Relaxed crystal structures

Sb2O3F3 (R32), relaxed in r2SCAN:
{"group": "R32", "cell": {"a": 5.35, "c": 13.978}, "sites": [["Sb", "6c", 0, 0, 0.2657], ["O", "9d", 0.6225, 0, 0], ["F", "9e", 0.4124, 0, 0.5]]}

Cs2MgSb (R3m), relaxed in r2SCAN:
{"group": "R3m", "cell": {"a": 4.887, "c": 33.035}, "sites": [["Mg", "3a", 0, 0, 0.003], ["Sb", "3a", 0, 0, 0.3364], ["Cs", "3a", 0, 0, 0.7605], ["Cs", "3a", 0, 0, 0.5788]]}

KMgSbTe (P4/nmm), relaxed in r2SCAN:
{"group": "P4/nmm", "origin": 2, "cell": {"a": 4.495, "c": 13.393}, "sites": [["Sb", "2a", 0.75, 0.25, 0], ["Mg", "2b", 0.75, 0.25, 0.5], ["K", "2c", 0.25, 0.25, 0.2049], ["Te", "2c", 0.25, 0.25, 0.6289]]}

K2ZnSb (R3m), relaxed in r2SCAN:
{"group": "R3m", "cell": {"a": 4.527, "c": 28.578}, "sites": [["Zn", "3a", 0, 0, 0.004], ["Sb", "3a", 0, 0, 0.3374], ["K", "3a", 0, 0, 0.7644], ["K", "3a", 0, 0, 0.577]]}

Na2Sb5O12 (R3), relaxed in r2SCAN:
{"group": "R3", "cell": {"a": 5.396, "c": 30.736}, "sites": [["Sb", "3a", 0, 0, 0.007], ["Sb", "3a", 0, 0, 0.2557], ["Sb", "3a", 0, 0, 0.7479], ["Sb", "3a", 0, 0, 0.4188], ["Sb", "3a", 0, 0, 0.586], ["Na", "3a", 0, 0, 0.1518], ["Na", "3a", 0, 0, 0.852], ["O", "9b", 0.3361, 0.0327, 0.0474], ["O", "9b", 0.6173, 0.0037, 0.9567], ["O", "9b", 0.605, 0.0118, 0.1196], ["O", "9b", 0.3852, -0.0063, 0.8844]]}

Cs2BaSb (F-43m), relaxed in r2SCAN:
{"group": "F-43m", "cell": {"a": 8.851}, "sites": [["Sb", "4a", 0, 0, 0], ["Cs", "4b", 0.5, 0.5, 0.5], ["Ba", "4c", 0.25, 0.25, 0.25], ["Cs", "4d", 0.75, 0.75, 0.75]]}

RbNaMgSb (P4/nmm), relaxed in r2SCAN:
{"group": "P4/nmm", "origin": 2, "cell": {"a": 4.81, "c": 14.318}, "sites": [["Na", "2a", 0.75, 0.25, 0], ["Mg", "2b", 0.75, 0.25, 0.5], ["Rb", "2c", 0.25, 0.25, 0.2803], ["Sb", "2c", 0.25, 0.25, 0.6153]]}

RbKMgSb (P4/nmm), relaxed in r2SCAN:
{"group": "P4/nmm", "origin": 2, "cell": {"a": 4.94, "c": 14.057}, "sites": [["K", "2c", 0.25, 0.25, 0.8966], ["Mg", "2b", 0.75, 0.25, 0.5], ["Rb", "2c", 0.25, 0.25, 0.2899], ["Sb", "2c", 0.25, 0.25, 0.6142]]}

K2MgSb (P4/nmm), relaxed in r2SCAN:
{"group": "P4/nmm", "origin": 2, "cell": {"a": 4.836, "c": 14.326}, "sites": [["K", "2c", 0.25, 0.25, 0.8908], ["Mg", "2b", 0.75, 0.25, 0.5], ["K", "2c", 0.25, 0.25, 0.3007], ["Sb", "2c", 0.25, 0.25, 0.6154]]}

K2MgSb (P4/nmm), relaxed in PBEsol:
{"group": "P4/nmm", "origin": 2, "cell": {"a": 4.804, "c": 13.914}, "sites": [["K", "2c", 0.25, 0.25, 0.8954], ["Mg", "2b", 0.75, 0.25, 0.5], ["K", "2c", 0.25, 0.25, 0.2964], ["Sb", "2c", 0.25, 0.25, 0.6198]]}

RbK3Mg2Sb2 (P4mm), relaxed in r2SCAN:
{"group": "P4mm", "cell": {"a": 4.898, "c": 14.049}, "sites": [["Mg", "2c", 0.5, 0, 0.5], ["Sb", "1a", 0, 0, 0.6146], ["Rb", "1b", 0.5, 0.5, 0.7133], ["K", "1a", 0, 0, 0.9051], ["Sb", "1b", 0.5, 0.5, 0.3835], ["K", "1a", 0, 0, 0.3002], ["K", "1b", 0.5, 0.5, 0.1135]]}

K2MgSb (P4/nmm), relaxed in r2SCAN:
{"group": "P4/nmm", "origin": 2, "cell": {"a": 4.826, "c": 29.157}, "sites": [["Mg", "4f", 0.75, 0.25, 0.1413], ["Sb", "2c", 0.25, 0.25, 0.1982], ["Sb", "2c", 0.25, 0.25, 0.915], ["K", "2c", 0.25, 0.25, 0.0418], ["K", "2c", 0.25, 0.25, 0.7603], ["K", "2c", 0.25, 0.25, 0.3327], ["K", "2c", 0.25, 0.25, 0.5573]]}

K2MgSb (Cmcm), relaxed in r2SCAN:
{"group": "Cmcm", "cell": {"a": 10.706, "b": 8.948, "c": 6.312}, "sites": [["Mg", "4a", 0, 0, 0], ["Sb", "4c", 0, 0.2672, 0.25], ["K", "8g", 0.1695, 0.6413, 0.25]]}

RbNaMgSb (P4/nmm), relaxed in r2SCAN:
{"group": "P4/nmm", "origin": 2, "cell": {"a": 4.871, "c": 12.282}, "sites": [["Na", "2c", 0.25, 0.25, 0.9138], ["Mg", "2b", 0.75, 0.25, 0.5], ["Rb", "2c", 0.25, 0.25, 0.2545], ["Sb", "2c", 0.25, 0.25, 0.6322]]}

RbNaMgSb (P4/nmm), relaxed in r2SCAN:
{"group": "P4/nmm", "origin": 2, "cell": {"a": 4.856, "c": 24.664}, "sites": [["Mg", "4f", 0.75, 0.25, 0.1748], ["Sb", "2c", 0.25, 0.25, 0.2409], ["Sb", "2c", 0.25, 0.25, 0.8913], ["Rb", "2c", 0.25, 0.25, 0.0511], ["Rb", "2c", 0.25, 0.25, 0.703], ["Na", "2c", 0.25, 0.25, 0.3836], ["Na", "2c", 0.25, 0.25, 0.5327]]}

RbNaMgSb (P4/nmm), relaxed in r2SCAN:
{"group": "P4/nmm", "origin": 2, "cell": {"a": 4.907, "c": 23.831}, "sites": [["Mg", "4f", 0.75, 0.25, 0.1794], ["Sb", "2c", 0.25, 0.25, 0.2465], ["Sb", "2c", 0.25, 0.25, 0.8882], ["Rb", "2c", 0.25, 0.25, 0.0529], ["Rb", "2c", 0.25, 0.25, 0.6922], ["Na", "2c", 0.25, 0.25, 0.3844], ["Na", "2b", 0.75, 0.25, 0.5]]}
